Relaxed structures: Cm B4C(010) on P-4m2 InGaSb2(100) [zincblende (110)]

3 cells of B4C(010) on 4 of InGaSb2(100), with [101] along [011]; the film is strained by +2.1% and −4.1% in the plane and +0.0% along its normal. The learned potential PET-MAD placed the film on the substrate, for up to three pairs of terminations. DFT then relaxed up to 6 Å on each side of the interface, with the rest of the substrate held and the rest of the film rigid, and the same atoms of each slab alone.

The strained slab of Cm B4C(010) alone (216 B and 54 C atoms), relaxed in r2SCAN+rVV10:
270
Lattice="4.4447 6.3882 0 -13.3339 6.3882 0 0 0 30.24" pbc="T T F"
B -2.2 2.416 6.848
B -6.645 4.545 6.848
B -11.089 6.675 6.848
B -3.801 2.326 6.865
B -8.245 4.455 6.865
B -12.69 6.585 6.865
B -3.106 3.703 7.343
B -7.55 5.832 7.343
B 1.567 7.41 7.348
B -11.995 7.962 7.343
B -2.878 9.54 7.348
B -7.323 11.669 7.348
B -0.757 5.632 7.806
B -5.202 7.762 7.806
B -9.646 9.891 7.806
B -1.524 3.405 8.11
C 3.181 4.795 8.141
B -5.968 5.534 8.11
C -1.264 6.924 8.14
B -10.413 7.664 8.11
B 0.009 7.741 8.142
C -5.709 9.054 8.141
B -4.435 9.87 8.142
B -8.88 11.999 8.142
C 0.018 1.001 8.196
B -1.438 1.596 8.181
C -4.427 3.131 8.196
B -5.882 3.726 8.181
C -0.308 4.337 8.17
C -8.871 5.26 8.196
B -10.327 5.855 8.181
C -4.753 6.466 8.17
C -9.198 8.596 8.17
B -3.059 3.87 9.051
B -7.504 5.999 9.051
B 1.546 7.336 9.072
B -11.949 8.129 9.051
B -2.898 9.465 9.072
B -7.343 11.595 9.072
B 0.585 4.467 9.441
B -3.859 6.596 9.441
B -8.304 8.726 9.441
B 2.35 4.606 9.458
B -2.095 6.736 9.458
B -6.539 8.865 9.458
B -3.86 2.313 9.587
B -2.085 2.49 9.572
B -8.304 4.443 9.587
B -6.53 4.62 9.572
B -12.749 6.572 9.587
B -10.974 6.749 9.572
B 1.533 3.106 10.038
B -2.912 5.236 10.038
B 1.387 5.962 10.047
B -7.356 7.365 10.038
B -3.058 8.091 10.047
B -7.502 10.221 10.047
B -0.797 1.389 10.944
C -1.242 2.73 10.927
B -5.242 3.519 10.944
B 0.09 3.614 10.921
C -5.687 4.859 10.927
C 0.047 5.304 10.929
B 2.848 5.484 10.921
B -9.687 5.648 10.944
B -4.354 5.744 10.921
B -1.458 5.869 10.916
C 4.154 6.447 10.931
C -10.132 6.989 10.927
C -4.398 7.434 10.929
B -1.596 7.613 10.921
B -8.799 7.873 10.921
B -5.903 7.999 10.916
C -0.29 8.576 10.931
C -8.842 9.563 10.929
B -6.041 9.743 10.921
B -10.347 10.128 10.916
C -4.735 10.705 10.931
B 1.533 3.095 11.831
B -2.911 5.224 11.831
B 1.399 5.989 11.823
B -7.356 7.354 11.831
B -3.046 8.118 11.823
B -7.491 10.248 11.823
B -3.853 2.349 12.281
B -2.089 2.487 12.293
B -8.297 4.478 12.281
B -6.534 4.617 12.293
B -12.742 6.607 12.281
B -10.978 6.746 12.293
B 0.592 4.476 12.368
B 2.354 4.617 12.355
B -3.853 6.606 12.368
B -2.09 6.747 12.355
B -8.297 8.735 12.368
B -6.535 8.876 12.355
B -3.044 3.859 12.826
B -7.488 5.989 12.826
B 1.532 7.356 12.819
B -11.933 8.118 12.826
B -2.913 9.485 12.819
B -7.357 11.614 12.819
C 0.038 1.037 13.722
B -1.464 1.611 13.723
C -4.407 3.167 13.722
B -1.586 3.359 13.722
B -5.908 3.74 13.723
C -0.284 4.31 13.723
C 3.2 4.846 13.722
C -8.851 5.296 13.722
B -6.031 5.488 13.722
B -0.806 5.629 13.718
B -10.353 5.87 13.723
C -4.728 6.439 13.723
C -1.244 6.976 13.722
B -10.475 7.618 13.722
B -5.251 7.758 13.718
B 0.086 7.858 13.723
C -9.173 8.569 13.723
C -5.689 9.105 13.722
B -9.695 9.888 13.718
B -4.359 9.987 13.723
B -8.803 12.117 13.723
B -3.046 3.859 14.619
B -7.491 5.989 14.619
B 1.533 7.354 14.627
B -11.935 8.118 14.619
B -2.911 9.483 14.627
B -7.356 11.613 14.627
B 0.592 4.478 15.077
B 2.356 4.617 15.089
B -3.853 6.607 15.077
B -2.089 6.746 15.089
B -8.297 8.737 15.077
B -6.534 8.876 15.089
B -3.853 2.347 15.164
B -2.09 2.488 15.151
B -8.297 4.476 15.164
B -6.535 4.617 15.151
B -12.742 6.606 15.164
B -10.979 6.747 15.151
B 1.532 3.097 15.615
B -2.913 5.226 15.615
B 1.401 5.989 15.622
B -7.357 7.356 15.615
B -3.044 8.118 15.622
B -7.488 10.248 15.622
B -0.806 1.37 16.514
C -1.244 2.717 16.518
B -5.25 3.5 16.514
B 0.086 3.599 16.519
C -5.689 4.846 16.518
C 0.038 5.296 16.518
B 2.859 5.488 16.518
B -9.695 5.629 16.514
B -4.359 5.729 16.519
B -1.464 5.87 16.519
C 4.161 6.439 16.519
C -10.133 6.976 16.518
C -4.407 7.426 16.518
B -1.586 7.618 16.518
B -8.803 7.858 16.519
B -5.908 7.999 16.519
C -0.284 8.569 16.519
C -8.851 9.555 16.518
B -6.031 9.747 16.518
B -10.353 10.129 16.519
C -4.728 10.698 16.519
B 1.533 3.095 17.423
B -2.911 5.224 17.423
B 1.399 5.989 17.415
B -7.356 7.354 17.423
B -3.046 8.118 17.415
B -7.491 10.248 17.415
B -3.853 2.349 17.874
B -2.089 2.487 17.885
B -8.297 4.478 17.874
B -6.534 4.617 17.885
B 2.354 4.617 17.947
B -12.742 6.607 17.874
B -10.978 6.746 17.885
B -2.09 6.747 17.947
B -6.535 8.876 17.947
B 0.592 4.476 17.96
B -3.853 6.606 17.96
B -8.297 8.735 17.96
B -3.044 3.859 18.418
B -7.488 5.989 18.418
B 1.532 7.356 18.411
B -11.933 8.118 18.418
B -2.913 9.485 18.411
B -7.357 11.614 18.411
C 0.038 1.033 19.306
B -1.456 1.61 19.316
C -4.407 3.162 19.306
B -1.587 3.35 19.319
B -5.901 3.739 19.316
C -0.278 4.303 19.312
C 3.202 4.84 19.315
C -8.851 5.292 19.306
B -6.032 5.48 19.319
B -0.771 5.631 19.258
B -10.345 5.869 19.316
C -4.723 6.433 19.312
C -1.243 6.969 19.315
B -10.476 7.609 19.319
B -5.216 7.76 19.258
B 0.083 7.87 19.314
C -9.167 8.562 19.312
C -5.687 9.098 19.315
B -9.661 9.889 19.258
B -4.362 9.999 19.314
B -8.807 12.129 19.314
B -3.043 3.84 20.199
B -7.488 5.969 20.199
B 1.53 7.368 20.201
B -11.933 8.098 20.199
B -2.915 9.498 20.201
B -7.359 11.627 20.201
B 0.582 4.469 20.66
B 2.361 4.621 20.674
B -3.863 6.599 20.66
B -2.083 6.75 20.674
B -8.307 8.728 20.66
B -6.528 8.879 20.674
B -3.848 2.338 20.773
B -2.094 2.48 20.766
B -8.292 4.467 20.773
B -6.539 4.61 20.766
B -12.737 6.596 20.773
B -10.984 6.739 20.766
B 1.533 3.082 21.175
B -2.912 5.212 21.175
B 1.408 5.999 21.17
B -7.356 7.341 21.175
B -3.037 8.129 21.17
B -7.481 10.258 21.17
C -1.197 2.646 22.028
C -5.641 4.775 22.028
C 4.131 6.461 22.024
C -10.086 6.904 22.028
C -0.314 8.59 22.024
C -4.758 10.72 22.024
B 0.03 3.543 22.122
C 0.019 5.267 22.078
B 2.917 5.534 22.133
B -4.414 5.672 22.122
B -1.421 5.881 22.096
C -4.426 7.396 22.078
B -1.528 7.663 22.133
B -8.859 7.802 22.122
B -5.865 8.01 22.096
C -8.871 9.525 22.078
B -5.973 9.792 22.133
B -10.31 10.14 22.096
B -0.746 1.359 22.393
B -5.191 3.489 22.393
B -9.635 5.618 22.393
B 1.578 3.221 22.896
B -2.867 5.35 22.896
B 1.337 5.862 22.885
B -7.311 7.479 22.896
B -3.108 7.991 22.885
B -7.552 10.12 22.885
B 0.645 4.487 23.425
B 2.266 4.594 23.425
B -3.8 6.616 23.425
B -2.178 6.723 23.425
B -8.245 8.746 23.425
B -6.623 8.852 23.425

The interface (216 B, 54 C, 20 Ga, 20 In and 40 Sb atoms), relaxed in r2SCAN+rVV10:
350
Lattice="4.4447 6.3882 0 -13.3339 6.3882 0 0 0 51.84" pbc="T T F"
Sb -0.003 1.559 6.714
Sb -8.892 7.947 6.714
Sb -4.447 7.947 6.714
Sb -0.003 7.947 6.714
Ga -2.225 2.757 7.574
Ga -11.115 9.146 7.574
Ga -6.67 9.146 7.574
Ga -2.225 9.146 7.574
In 0.003 0.08 9.146
In -8.887 6.468 9.146
In -4.442 6.468 9.146
In 0.003 6.468 9.146
Sb -6.668 4.735 9.307
Sb -2.223 4.736 9.307
Sb 2.222 4.736 9.307
Sb -6.668 11.124 9.307
Sb 0 1.708 11.474
Ga -6.667 3.194 11.474
Ga -2.222 3.194 11.474
Ga 2.222 3.194 11.474
Sb -8.889 8.096 11.474
Sb -4.445 8.096 11.474
Sb 0 8.096 11.474
Ga -6.667 9.582 11.474
In 0 0 13.697
Sb -6.667 4.681 13.697
Sb -2.222 4.681 13.697
Sb 2.222 4.681 13.697
In -8.889 6.388 13.697
In -4.445 6.388 13.697
In 0 6.388 13.697
Sb -6.667 11.069 13.697
Sb 0 1.708 15.919
Ga -6.667 3.194 15.919
Ga -2.222 3.194 15.919
Ga 2.222 3.194 15.919
Sb -8.889 8.096 15.919
Sb -4.445 8.096 15.919
Sb 0 8.096 15.919
Ga -6.667 9.582 15.919
In 0 0 18.141
Sb -6.667 4.681 18.141
Sb -2.222 4.681 18.141
Sb 2.222 4.681 18.141
In -8.889 6.388 18.141
In -4.445 6.388 18.141
In 0 6.388 18.141
Sb -6.667 11.069 18.141
Sb 0 1.708 20.364
Ga -6.667 3.194 20.364
Ga -2.222 3.194 20.364
Ga 2.222 3.194 20.364
Sb -8.889 8.096 20.364
Sb -4.445 8.096 20.364
Sb 0 8.096 20.364
Ga -6.667 9.582 20.364
In -4.37 6.03 22.271
Sb -6.758 11.254 22.399
Sb -6.782 4.69 22.523
Sb 2.212 4.726 22.612
In -8.928 6.486 22.648
Sb -2.069 4.554 22.661
In -0.015 6.486 22.667
In -0.087 0.187 22.828
Sb -4.53 7.943 24.239
Ga -6.753 9.447 24.261
Ga -2.357 9.458 24.633
Ga -11.048 9.414 24.668
Sb 0.048 8.315 24.87
Sb -8.814 7.937 25.025
Ga -2.071 3.601 25.293
Sb 0.049 1.737 25.378
Sb -6.185 10.965 26.434
In -5.768 7.84 26.705
In -1.184 6.784 26.819
Sb -7.883 4.19 26.956
Sb 2.634 4.233 27.096
In -12.557 7.321 28.234
Sb -3.456 4.11 28.294
B 0.107 5.765 28.432
In -7.914 6.483 28.436
B -2.614 7.737 28.368
B -8.884 10.122 28.439
B -7.1 10.185 28.377
B 1.864 5.864 28.47
B -4.373 7.72 28.463
B -3.533 9.201 28.81
B 1.136 4.391 28.941
B -7.876 8.699 28.921
B 0.843 7.147 29.015
B -8.043 11.55 29.012
B -3.435 6.363 29.068
B -1.282 2.627 29.661
B -5.774 4.759 29.734
B -10.212 6.926 29.701
B -2.038 8.826 29.727
C -5.204 3.449 29.844
C -1.825 3.946 29.814
B -0.447 4.78 29.783
B 2.382 6.808 29.84
C -10.69 8.245 29.843
C -4.903 8.644 29.805
B -9.373 9.123 29.824
B -6.409 9.285 29.795
B -6.505 11.051 29.81
C -0.777 1.343 29.891
B 2.496 5.046 29.921
C -9.673 5.624 29.886
C -6.225 6.079 29.907
C -0.471 6.487 29.889
B -4.907 6.922 29.902
B -1.978 7.062 29.874
C -9.349 10.843 29.919
B 1.029 4.332 30.735
B -7.872 8.626 30.732
B -3.534 9.384 30.655
B -3.434 6.47 30.818
B 0.878 7.262 30.753
B -7.986 11.514 30.779
B 0.086 1.486 31.222
B -4.37 3.601 31.217
B -2.605 3.738 31.228
B -8.815 5.741 31.217
B -7.046 5.863 31.247
B -11.485 8.008 31.209
B -2.59 8.018 31.249
B 0.078 5.687 31.285
B 1.841 5.898 31.292
B -4.356 7.87 31.283
B -8.798 9.987 31.298
B -7.027 10.145 31.257
B -7.863 4.352 31.726
B -3.428 2.228 31.762
B 0.892 2.983 31.764
B -3.566 5.106 31.783
B -12.304 6.494 31.761
B -8.002 7.248 31.752
B -9.31 4.859 32.647
C -0.795 5.579 32.643
B -1.315 6.907 32.65
C -5.234 7.722 32.647
C -1.764 8.248 32.634
C -6.204 10.378 32.642
B -0.422 0.605 32.653
C -0.463 2.305 32.66
B -4.873 2.732 32.655
B -1.967 2.87 32.652
C -4.912 4.428 32.663
B -2.098 4.618 32.653
B 3.156 4.778 32.665
B -6.417 4.998 32.66
C 2.683 6.113 32.652
C -9.351 6.562 32.659
B -6.542 6.756 32.654
B -10.855 7.131 32.651
B -10.984 8.881 32.65
B -5.752 9.043 32.651
C -9.679 9.838 32.651
B 0.889 2.989 33.548
B -3.556 5.118 33.548
B -8.001 7.247 33.548
B -3.421 2.224 33.555
B -7.866 4.354 33.555
B -12.31 6.483 33.555
B 0.082 5.737 34.006
B 1.846 5.875 34.018
B -4.362 7.866 34.006
B -2.599 8.005 34.018
B -8.807 9.995 34.006
B -7.044 10.134 34.018
B 0.082 1.476 34.092
B -4.363 3.605 34.092
B -2.6 3.747 34.079
B -8.807 5.735 34.092
B -7.045 5.876 34.079
B -11.489 8.005 34.079
B 1.022 4.355 34.544
B -3.423 6.485 34.544
B -7.867 8.614 34.544
B 0.891 7.247 34.55
B -3.554 9.377 34.55
B -7.998 11.506 34.55
C -0.794 1.31 35.447
B -1.316 2.629 35.443
C -5.238 3.439 35.447
C -1.754 3.976 35.446
B -5.76 4.758 35.443
B -0.424 4.858 35.447
B 2.471 4.999 35.447
C -9.683 5.569 35.447
C -6.199 6.105 35.446
C -0.472 6.555 35.447
B 2.349 6.747 35.447
B -10.205 6.888 35.443
B -4.869 6.987 35.447
B -1.973 7.128 35.447
C -10.643 8.234 35.446
C -4.917 8.684 35.447
B -2.096 8.876 35.447
B -9.313 9.117 35.447
B -6.418 9.258 35.447
C -9.361 10.814 35.447
B -6.54 11.006 35.447
B 0.889 7.247 36.344
B -3.556 9.377 36.344
B -8.001 11.506 36.344
B 1.023 4.354 36.352
B -3.421 6.483 36.352
B -7.866 8.612 36.352
B 0.082 1.478 36.802
B -4.363 3.607 36.802
B -2.599 3.746 36.814
B -8.807 5.737 36.802
B -7.044 5.875 36.814
B -11.488 8.005 36.814
B 0.082 5.735 36.888
B 1.845 5.876 36.876
B -4.363 7.864 36.888
B -2.6 8.005 36.876
B -8.807 9.994 36.888
B -7.045 10.135 36.876
B -3.423 2.226 37.34
B 0.891 2.988 37.347
B -7.867 4.355 37.34
B -3.554 5.118 37.347
B -12.312 6.485 37.34
B -7.998 7.247 37.347
B -0.424 0.599 38.243
C -0.472 2.296 38.243
B -4.869 2.728 38.243
B -1.973 2.869 38.244
C -4.917 4.425 38.243
B -2.096 4.617 38.243
B 3.129 4.758 38.239
B -9.313 4.858 38.243
B -6.418 4.999 38.244
C -0.794 5.569 38.243
C 2.691 6.105 38.242
C -9.361 6.555 38.243
B -6.54 6.747 38.243
B -1.316 6.888 38.239
B -10.863 7.128 38.244
C -5.238 7.698 38.243
C -1.754 8.234 38.242
B -10.985 8.876 38.243
B -5.76 9.017 38.239
C -9.683 9.827 38.243
C -6.199 10.364 38.242
B -3.421 2.224 39.148
B 0.889 2.989 39.14
B -7.866 4.354 39.148
B -3.556 5.118 39.14
B -12.31 6.483 39.148
B -8.001 7.247 39.14
B 0.082 5.737 39.598
B 1.846 5.875 39.61
B -4.362 7.866 39.598
B -2.599 8.005 39.61
B -8.807 9.995 39.598
B -7.044 10.134 39.61
B 0.082 1.476 39.684
B -4.363 3.605 39.684
B -2.6 3.747 39.672
B -8.807 5.735 39.684
B -7.045 5.876 39.672
B -11.489 8.005 39.672
B 1.022 4.355 40.136
B -3.423 6.485 40.136
B 0.891 7.247 40.143
B -7.867 8.614 40.136
B -3.554 9.377 40.143
B -7.998 11.506 40.143
C -0.788 1.303 41.037
B -1.281 2.631 40.983
C -5.233 3.432 41.037
C -1.753 3.969 41.04
B -5.726 4.76 40.983
B -0.427 4.87 41.038
B 2.479 4.998 41.04
C -9.677 5.562 41.037
C -6.197 6.098 41.04
C -0.472 6.55 41.03
B 2.348 6.738 41.043
B -10.171 6.889 40.983
B -4.872 6.999 41.038
B -1.966 7.127 41.04
C -10.642 8.227 41.04
C -4.917 8.68 41.03
B -2.097 8.868 41.043
B -9.316 9.129 41.038
B -6.411 9.257 41.04
C -9.361 10.809 41.03
B -6.541 10.997 41.043
B 1.02 4.368 41.925
B -3.425 6.498 41.925
B 0.891 7.228 41.923
B -7.869 8.627 41.925
B -3.553 9.357 41.923
B -7.998 11.486 41.923
B 0.072 1.469 42.385
B -4.372 3.599 42.385
B -2.593 3.75 42.399
B -8.817 5.728 42.385
B -7.038 5.879 42.399
B -11.483 8.009 42.399
B 0.087 5.726 42.498
B 1.84 5.868 42.491
B -4.358 7.855 42.498
B -2.604 7.998 42.491
B -8.802 9.984 42.498
B -7.049 10.127 42.491
B -3.422 2.212 42.899
B 0.898 2.999 42.895
B -7.866 4.341 42.899
B -3.547 5.128 42.895
B -12.311 6.47 42.899
B -7.991 7.258 42.895
C -0.824 5.59 43.748
C -5.268 7.719 43.748
C -9.713 9.849 43.748
B -0.479 0.543 43.847
C -0.491 2.266 43.802
B -4.924 2.672 43.847
B -1.931 2.881 43.821
C -4.936 4.396 43.802
B -9.369 4.801 43.847
B -6.375 5.01 43.821
C 2.738 6.033 43.753
C -9.38 6.525 43.802
B -10.82 7.139 43.821
C -1.707 8.163 43.753
C -6.151 10.292 43.753
B -2.038 4.663 43.857
B -6.483 6.792 43.857
B -10.927 8.922 43.857
B 3.189 4.747 44.118
B -1.256 6.877 44.118
B -5.701 9.006 44.118
B -3.377 2.35 44.62
B 0.827 2.861 44.61
B -7.821 4.479 44.62
B -3.618 4.991 44.61
B -12.266 6.609 44.62
B -8.062 7.12 44.61
B 0.135 1.487 45.149
B -4.31 3.616 45.149
B -2.688 3.723 45.149
B -8.755 5.745 45.149
B -7.133 5.852 45.149
B -11.578 7.982 45.149

The strained slab of Cm B4C(010) alone (216 B and 54 C atoms), relaxed in r2SCAN+rVV10:
270
Lattice="4.4447 6.3882 0 -13.3339 6.3882 0 0 0 30.24" pbc="T T F"
B -3.254 3.18 6.553
B -7.699 5.31 6.553
B -12.144 7.439 6.553
B 1.504 2.525 6.933
B -2.941 4.655 6.933
B -7.386 6.784 6.933
B -0.05 1.794 7.218
B -4.495 3.924 7.218
B -8.939 6.053 7.218
B -3.993 1.931 7.409
B -8.438 4.06 7.409
B -12.883 6.189 7.409
B -1.825 3.61 7.56
B -6.27 5.739 7.56
B -10.714 7.869 7.56
C -1.967 5.111 8.022
C -6.412 7.24 8.022
C -10.857 9.37 8.022
C -1.108 2.392 8.104
C -5.553 4.521 8.104
C -9.997 6.651 8.104
B -2.482 1.453 8.179
B -6.927 3.583 8.179
C 3.621 5.546 8.165
B -11.371 5.712 8.179
B -0.704 6.051 8.181
C -0.824 7.675 8.165
B -5.149 8.18 8.181
C -5.268 9.805 8.165
B -9.594 10.31 8.181
B 2.128 6.141 8.254
B -2.317 8.27 8.253
B -6.762 10.399 8.253
B -3.857 1.984 9.148
B -8.302 4.113 9.148
B 0.713 5.524 9.066
B -12.746 6.243 9.148
B -3.732 7.653 9.066
B -8.176 9.783 9.066
B -0.219 2.64 9.473
B 1.591 2.768 9.468
B -4.663 4.769 9.473
B -2.854 4.898 9.468
B -9.108 6.899 9.473
B -7.298 7.027 9.468
B 1.506 7.025 9.646
B -2.938 9.154 9.646
B -7.383 11.284 9.646
B -0.218 6.883 9.651
B -4.663 9.013 9.651
B -9.107 11.142 9.651
B 0.739 1.269 10.032
B -3.705 3.398 10.032
B 0.594 4.136 10.008
B -8.15 5.528 10.032
B -3.85 6.265 10.008
B -8.295 8.395 10.008
B -0.707 1.767 10.925
C -0.751 3.456 10.914
B 2.049 3.64 10.923
B -5.152 3.896 10.925
B -2.252 4.028 10.912
C -5.195 5.585 10.914
B -2.395 5.769 10.923
B 2.821 5.927 10.947
B -9.597 6.026 10.925
B -6.697 6.157 10.912
C 2.414 7.277 10.947
C -9.64 7.715 10.914
B -6.84 7.899 10.923
B -1.623 8.057 10.947
B -11.142 8.287 10.912
C -2.031 9.407 10.947
B -6.068 10.186 10.947
C -6.475 11.536 10.947
C -1.117 6.729 10.962
C -5.561 8.859 10.962
C -10.006 10.988 10.962
B 0.733 1.246 11.831
B -3.711 3.375 11.831
B 0.598 4.139 11.823
B -8.156 5.504 11.831
B -3.846 6.269 11.823
B -8.291 8.398 11.823
B -0.208 6.887 12.281
B 1.555 7.026 12.293
B -4.653 9.017 12.281
B -2.889 9.156 12.293
B -9.097 11.146 12.281
B -7.334 11.285 12.293
B -0.208 2.627 12.367
B 1.554 2.768 12.355
B -4.653 4.756 12.367
B -2.89 4.897 12.355
B -9.098 6.886 12.367
B -7.335 7.027 12.355
B -3.844 2.01 12.826
B -8.289 4.139 12.826
B 0.732 5.506 12.819
B -12.733 6.269 12.826
B -3.713 7.636 12.819
B -8.158 9.765 12.819
B -2.386 1.51 13.722
C -1.084 2.461 13.722
B -6.831 3.639 13.722
B -1.606 3.78 13.718
C -5.528 4.59 13.722
C -2.044 5.126 13.722
C 3.683 5.576 13.722
B -11.275 5.768 13.722
B -6.051 5.909 13.718
B -0.714 6.008 13.722
B 2.181 6.15 13.723
C -9.973 6.719 13.722
C -6.489 7.256 13.722
C -0.762 7.706 13.722
B -10.495 8.038 13.718
B -5.159 8.138 13.722
B -2.264 8.279 13.723
C -10.933 9.385 13.722
C -5.207 9.835 13.722
B -9.604 10.267 13.722
B -6.708 10.409 13.723
B -3.846 2.01 14.619
B -8.291 4.139 14.619
B 0.733 5.504 14.627
B -12.736 6.269 14.619
B -3.711 7.634 14.627
B -8.156 9.763 14.627
B -0.208 2.629 15.077
B 1.555 2.767 15.089
B -4.653 4.758 15.077
B -2.889 4.897 15.089
B -9.097 6.887 15.077
B -7.334 7.026 15.089
B -0.208 6.886 15.164
B 1.554 7.027 15.151
B -4.653 9.015 15.164
B -2.89 9.156 15.151
B -9.098 11.144 15.164
B -7.335 11.286 15.151
B 0.732 1.247 15.615
B -3.713 3.377 15.615
B 0.601 4.139 15.622
B -8.158 5.506 15.615
B -3.844 6.269 15.622
B -8.289 8.398 15.622
B -0.714 1.75 16.518
C -0.762 3.447 16.518
B 2.059 3.639 16.518
B -5.159 3.879 16.518
B -2.264 4.02 16.519
C -5.207 5.576 16.518
B -2.386 5.768 16.518
B 2.839 5.909 16.514
B -9.604 6.008 16.518
B -6.708 6.15 16.519
C -1.084 6.719 16.518
C 2.4 7.256 16.518
C -9.651 7.706 16.518
B -6.831 7.898 16.518
B -1.606 8.038 16.514
B -11.153 8.279 16.519
C -5.528 8.849 16.518
C -2.044 9.385 16.518
B -6.051 10.168 16.514
C -9.973 10.978 16.518
C -6.489 11.514 16.518
B 0.733 1.246 17.423
B -3.711 3.375 17.423
B 0.598 4.139 17.415
B -8.156 5.504 17.423
B -3.846 6.269 17.415
B -8.291 8.398 17.415
B 1.554 2.768 17.947
B -2.89 4.897 17.947
B -0.208 6.887 17.873
B -7.335 7.027 17.947
B 1.555 7.026 17.885
B -4.653 9.017 17.873
B -2.889 9.156 17.885
B -9.097 11.146 17.873
B -7.334 11.285 17.885
B -0.208 2.627 17.96
B -4.653 4.756 17.96
B -9.098 6.886 17.96
B -3.844 2.01 18.418
B -8.289 4.139 18.418
B 0.732 5.506 18.411
B -12.733 6.269 18.418
B -3.713 7.636 18.411
B -8.158 9.765 18.411
B -2.386 1.505 19.318
C -1.097 2.447 19.288
B -6.83 3.635 19.318
B -1.571 3.782 19.278
C -5.542 4.576 19.288
C -2.031 5.124 19.281
C 3.68 5.569 19.324
B -11.275 5.764 19.318
B -6.016 5.911 19.278
B -0.723 6.023 19.304
B 2.194 6.155 19.33
C -9.986 6.706 19.288
C -6.475 7.253 19.281
C -0.765 7.699 19.324
B -10.461 8.04 19.278
B -5.168 8.152 19.304
B -2.25 8.284 19.33
C -10.92 9.383 19.281
C -5.209 9.828 19.324
B -9.612 10.282 19.304
B -6.695 10.414 19.33
B -3.852 2.009 20.236
B -8.296 4.139 20.236
B 0.735 5.519 20.204
B -12.741 6.268 20.236
B -3.71 7.648 20.204
B -8.155 9.778 20.204
B -0.216 2.632 20.613
B 1.515 2.758 20.589
B -4.66 4.761 20.613
B -2.929 4.887 20.589
B -9.105 6.891 20.613
B -7.374 7.017 20.589
B -0.229 6.888 20.744
B -4.674 9.017 20.744
B -9.118 11.146 20.744
B 1.587 7.03 20.774
B -2.858 9.159 20.774
B -7.303 11.289 20.774
B 0.59 4.116 21.108
B -3.855 6.245 21.108
B -8.3 8.374 21.108
B 0.71 1.262 21.205
B -3.734 3.392 21.205
B -8.179 5.521 21.205
B 1.984 3.583 22.04
B -2.308 4.017 21.98
B -2.46 5.713 22.04
B -6.753 6.146 21.98
B -6.905 7.842 22.04
B -11.198 8.276 21.98
B -0.716 1.797 22.064
C -0.799 3.413 22.107
B -5.161 3.926 22.064
C -5.243 5.542 22.107
B -9.605 6.056 22.064
C -1.136 6.658 22.088
C -9.688 7.671 22.107
C -5.581 8.787 22.088
C -10.026 10.917 22.088
C 2.445 7.272 22.208
C -2 9.402 22.208
C -6.444 11.531 22.208
B 2.574 5.77 22.537
B -1.871 7.899 22.537
B -6.316 10.029 22.537
B 0.484 4.022 22.855
B -0.032 6.134 22.93
B -3.961 6.151 22.855
B -8.405 8.281 22.855
B -4.477 8.263 22.93
B -8.922 10.392 22.93
B 1.496 6.83 23.32
B -2.948 8.959 23.32
B -7.393 11.089 23.32
B 1.152 5.333 23.634
B -3.293 7.463 23.634
B -7.738 9.592 23.634
